Relaxed surfaces of SrAlPt2 (R-3m)

Miller indices refer to the conventional cell with roughly a = 4.3 Å, c = 15.9 Å. A slab's termination, or an adsorbate's site, needn't be the most stable one. Unless it was free, the lattice is the bulk crystal's, which may come from another functional.

A (0001) slab (6 Al, 12 Pt and 6 Sr atoms), relaxed in PBEsol:
24
Lattice="4.3139 0 0 0 7.4719 0 0 0 31.3829" pbc="T T F"
Sr 0 0.107 8.052
Pt 2.157 6.285 9.714
Pt 0 2.465 9.908
Al 0 5.01 10.292
Al 2.157 1.242 10.439
Pt 2.157 3.791 10.792
Pt 0 7.444 11.034
Sr 0 2.539 13.032
Sr 2.157 6.182 13.029
Pt 2.157 1.242 15.115
Pt 0 4.983 15.128
Al 0 0 15.691
Al 2.157 3.736 15.691
Pt 0 2.489 16.254
Pt 2.157 6.229 16.268
Sr 2.157 1.29 18.354
Sr 0 4.933 18.351
Pt 0 0.028 20.349
Pt 2.157 3.681 20.591
Al 2.157 6.23 20.944
Al 0 2.462 21.091
Pt 0 5.006 21.475
Pt 2.157 1.186 21.669
Sr 0 7.365 23.331

A (0001) slab (3 Al, 6 Pt and 3 Sr atoms), relaxed in PBEsol with the first 4 atoms held:
12
Lattice="4.3139 0 0 -2.1569 3.7359 0 0 0 29.2838" pbc="T T F"
Pt 0 2.491 13.028
Al 2.157 1.245 13.592
Pt 0 0 14.157
Sr 0 2.491 16.256
Pt 0 0 7.895
Al 0 2.491 8.194
Pt 2.157 1.245 8.78
Sr 0 0 10.915
Pt 2.157 1.245 18.351
Al 0 0 18.909
Pt 0 2.491 19.61
Sr 2.157 1.245 21.381

A (10-14) slab (6 Al, 12 Pt and 6 Sr atoms), relaxed in PBEsol:
24
Lattice="4.3139 0 0 0 7.2936 0 0 0 30.0926" pbc="T T F"
Pt 0 1.933 7.956
Sr 2.157 6.908 8.242
Al 2.157 3.179 8.35
Pt 0 4.534 8.737
Pt 2.157 4.589 10.439
Al 0 5.851 10.907
Sr 0 2.194 10.958
Pt 2.157 7.105 11.478
Pt 0 7.123 13.148
Al 2.157 1.09 13.695
Sr 2.157 4.741 13.677
Pt 0 2.354 14.208
Pt 2.157 2.388 15.884
Sr 0 0.001 16.415
Al 0 3.652 16.398
Pt 2.157 4.913 16.945
Pt 0 4.93 18.615
Sr 2.157 2.548 19.135
Al 2.157 6.185 19.185
Pt 0 0.153 19.654
Pt 2.157 0.208 21.355
Al 0 1.563 21.743
Sr 0 5.127 21.85
Pt 2.157 2.809 22.137

A (10-17) slab (14 Al, 28 Pt and 14 Sr atoms), relaxed in PBEsol:
56
Lattice="8.6278 0 0 -2.1569 10.2163 0 0 0 29.0376" pbc="T T F"
Sr 6.47 9.826 7.876
Pt 0.017 5.269 8.766
Pt 4.295 5.286 8.771
Al 2.153 6.621 8.788
Al 6.471 6.562 8.92
Pt -0.052 7.961 8.905
Pt 4.366 7.974 8.904
Sr 2.181 3.233 9.71
Sr 6.442 3.215 9.715
Pt 2.156 8.584 10.36
Al -0.012 9.889 10.545
Pt -0.002 1.065 10.628
Pt 6.471 8.502 10.596
Al 4.326 9.89 10.554
Pt 4.315 1.025 10.817
Sr 0.042 6.366 11.619
Sr 4.27 6.371 11.622
Pt 2.123 1.497 12.343
Pt 6.504 1.492 12.359
Al -0.003 2.843 12.561
Al 4.316 2.842 12.583
Pt 6.47 4.196 12.75
Pt 2.156 4.188 12.773
Sr 2.152 9.543 13.509
Sr 6.476 9.59 13.542
Pt -0.008 4.687 14.35
Pt 4.321 4.689 14.351
Al 2.156 6.033 14.546
Al 6.472 6.065 14.492
Pt 0.008 7.41 14.688
Pt 4.307 7.409 14.686
Sr 2.151 2.508 15.496
Sr 6.476 2.555 15.528
Pt 2.157 7.902 16.288
Pt 6.472 7.909 16.265
Al 0.003 9.254 16.477
Al 4.311 9.256 16.454
Pt 0.034 0.384 16.695
Pt 4.281 0.389 16.679
Sr -0.042 5.732 17.419
Sr 4.357 5.727 17.416
Pt 6.47 0.856 18.221
Pt 2.159 0.816 18.409
Pt 2.156 3.596 18.442
Al 0.012 2.209 18.493
Al 4.301 2.208 18.483
Pt 6.471 3.513 18.677
Sr 2.186 8.883 19.322
Sr 6.447 8.865 19.328
Pt 0.052 4.136 20.132
Pt 4.262 4.123 20.133
Al 2.157 5.536 20.118
Al 6.474 5.477 20.249
Pt -0.017 6.828 20.272
Pt 4.333 6.812 20.266
Sr 2.157 2.272 21.162

A (1 0 -1 10) slab (7 Al, 14 Pt and 7 Sr atoms), relaxed in PBEsol with the first 16 atoms held:
28
Lattice="4.3139 0 0 0 13.5449 0 0 0 25.7156" pbc="T T F"
Al 2.157 0.097 10.639
Pt 0 1.464 10.61
Sr 0 6.87 10.639
Pt 0 12.275 10.668
Pt 2.157 2.165 12.138
Al 0 3.532 12.108
Pt 2.157 4.899 12.079
Sr 2.157 10.304 12.108
Pt 0 8.334 13.549
Sr 0 0.194 13.578
Pt 0 5.6 13.607
Al 2.157 6.967 13.578
Sr 2.157 3.629 15.047
Al 0 10.402 15.047
Pt 2.157 11.769 15.018
Pt 2.157 9.035 15.077
Sr 0 13.288 7.909
Pt 2.157 11.546 9.088
Al 0 10.132 9.309
Sr 2.157 3.32 9.404
Pt 2.157 8.843 9.392
Pt 0 12.578 16.338
Pt 0 1.681 16.536
Sr 0 7.15 16.526
Al 2.157 0.316 16.618
Pt 2.157 5.214 17.64
Al 0 3.893 17.774
Pt 2.157 2.527 17.856
